Relaxed surfaces of Ga4GeSb2Te (I-42m)

Miller indices refer to the conventional cell with roughly a = 6.1 Å, c = 12.3 Å. A slab's termination, or an adsorbate's site, needn't be the most stable one. Unless it was free, the lattice is the bulk crystal's, which may come from another functional.

A (110) slab (12 Ga, 3 Ge, 6 Sb and 3 Te atoms), relaxed in r2SCAN+rVV10 with the first 8 atoms held:
24
Lattice="7.3768 0 0 -2.4602 6.9545 0 0 0 25.1137" pbc="T T F"
Ga 3.661 2.627 11.398
Sb 3.688 0 11.586
Sb -1.23 3.477 11.586
Ga -1.257 6.104 11.774
Ge 0 0 13.715
Ga -0.082 2.436 13.715
Te 2.458 3.477 13.715
Ga 2.593 6.22 13.715
Sb -1.136 3.308 7.054
Sb 1.419 6.922 7.054
Ga -0.795 5.777 7.779
Ga 3.905 2.454 7.912
Ga 0.085 2.773 9.378
Ga 2.331 5.949 9.378
Te 7.355 0.016 9.482
Ge 2.417 3.507 9.485
Ga -1.281 6.121 15.675
Sb 3.664 0.023 15.848
Sb 6.116 3.493 15.848
Ga 3.611 2.662 16.149
Ga 0.536 2.572 17.521
Ga 2.671 5.592 17.521
Te -2.38 6.898 18.028
Ge 2.712 3.298 18.396

A (102) slab (20 Ga, 5 Ge, 10 Sb and 5 Te atoms), relaxed in r2SCAN+rVV10:
40
Lattice="6.0224 0 0 0 17.0355 0 0 0 23.0313" pbc="T T F"
Ge 3.177 10.688 6.848
Sb 3.085 14.958 6.937
Sb 3.192 6.408 6.97
Te 2.972 2.082 7.203
Ga 1.986 8.7 7.609
Ga 1.951 12.67 7.651
Ga 1.796 4.385 7.786
Ga 1.613 16.872 7.884
Ga 4.22 10.726 9.108
Ga 4.464 15.003 9.219
Sb 5.903 12.784 9.292
Ga 4.226 6.36 9.449
Te 5.908 8.517 9.356
Ga 4.499 2.002 9.468
Sb 5.857 4.264 9.467
Ge 5.831 17.009 9.462
Sb 2.916 10.667 11.447
Ga 1.232 0.06 11.468
Ga 1.532 4.361 11.507
Ge 2.9 6.389 11.516
Ga 1.532 8.417 11.524
Te 2.883 14.906 11.516
Sb 2.916 2.11 11.584
Ga 1.232 12.717 11.563
Ga 4.226 6.417 13.582
Sb 5.857 8.513 13.565
Ga 4.499 10.775 13.564
Ge 5.831 12.804 13.569
Te 5.908 4.261 13.675
Sb 5.903 17.029 13.74
Ga 4.464 14.81 13.813
Ga 4.22 2.052 13.923
Ga 1.613 12.941 15.147
Ga 1.796 8.392 15.245
Ga 1.951 0.108 15.38
Ga 1.986 4.077 15.422
Te 2.972 10.695 15.828
Sb 3.192 6.369 16.061
Sb 3.085 14.855 16.094
Ge 3.177 2.09 16.183

A (101) slab (24 Ga, 6 Ge, 12 Sb and 6 Te atoms), relaxed in r2SCAN+rVV10 with the first 22 atoms held:
48
Lattice="7.3768 0 0 -2.4602 10.9956 0 0 0 30.4404" pbc="T T F"
Ga 0.082 5.056 11.72
Ga 2.54 10.554 11.72
Te 4.918 4.398 12.527
Te 0 9.896 12.527
Ga 1.257 1.232 13.333
Ga 3.715 6.73 13.333
Sb 6.149 0.549 13.873
Sb 1.23 6.047 13.873
Ga 4.784 2.663 14.651
Ga -0.134 8.161 14.651
Ge 2.46 2.198 15.22
Ge 4.918 7.696 15.22
Ga 1.257 4.24 15.789
Ga 3.715 9.738 15.789
Sb 6.149 3.848 16.567
Sb 1.23 9.345 16.567
Ga 2.542 0.658 17.107
Ga 5.001 6.156 17.107
Te 0.002 -0.001 17.914
Te 2.46 5.497 17.914
Ga 6.176 2.332 18.72
Ga 1.257 7.829 18.72
Te 2.482 8.773 7.091
Sb 3.446 4.771 8.144
Sb -1.302 10.256 8.133
Ga 1.267 10.62 8.416
Ga 5.703 5.751 8.697
Ga 2.403 7.089 9.06
Ga -0.018 1.109 9.524
Ge 4.956 1.155 9.833
Ge 0.113 6.728 9.929
Ga 3.751 3.228 10.329
Ga -1.258 8.757 10.338
Sb 1.268 2.752 11.137
Sb 3.651 8.209 11.149
Sb 3.669 1.66 19.308
Sb -1.239 7.109 19.285
Ga 2.409 3.866 20.141
Ga 4.856 9.277 20.072
Ge -0.017 3.543 20.509
Ge 2.519 8.774 20.628
Ga 0.921 10.579 20.921
Ga 6.036 5.455 21.373
Ga 0.439 1.525 21.651
Ga 2.184 6.851 22.083
Sb 3.671 4.728 22.298
Sb -1.269 10.16 22.322
Te -0.064 6.682 23.304

A (211) slab (16 Ga, 4 Ge, 8 Sb and 4 Te atoms), relaxed in r2SCAN+rVV10 with the first 12 atoms held:
32
Lattice="7.3768 0 0 0.0019 11.2674 0 0 0 24.2844" pbc="T T F"
Sb 1.23 2.415 10.426
Ga 6.122 3.131 10.921
Te 0.002 9.658 11.083
Ga 4.838 10.622 11.476
Sb 6.149 5.634 11.74
Ga 3.663 6.492 11.888
Ge 4.918 1.61 12.397
Ga 2.595 2.29 12.675
Sb 3.69 8.853 13.054
Ga 1.205 9.57 13.549
Te 2.46 4.829 13.711
Ga 7.297 5.793 14.105
Ge 7.256 10.595 7.017
Sb 6.47 7.954 7.516
Ga 5.385 0.535 8.015
Te 5.128 3.227 8.355
Ga 4.122 8.017 8.627
Ga 0.946 0.058 9.159
Sb 3.468 10.481 9.184
Ga 2.822 4.147 9.278
Ge 2.495 6.517 9.698
Ga 0.06 7.171 9.887
Sb 1.259 0.83 14.458
Ga 6.153 1.764 14.522
Ge 7.157 8.13 14.944
Ga 4.793 8.759 15.47
Sb 6.49 4.01 15.906
Ga 3.932 4.539 15.994
Ga 3.103 1.976 16.079
Te 5.009 0.086 16.445
Ga 1.526 7.624 16.46
Sb 3.801 6.949 17.333
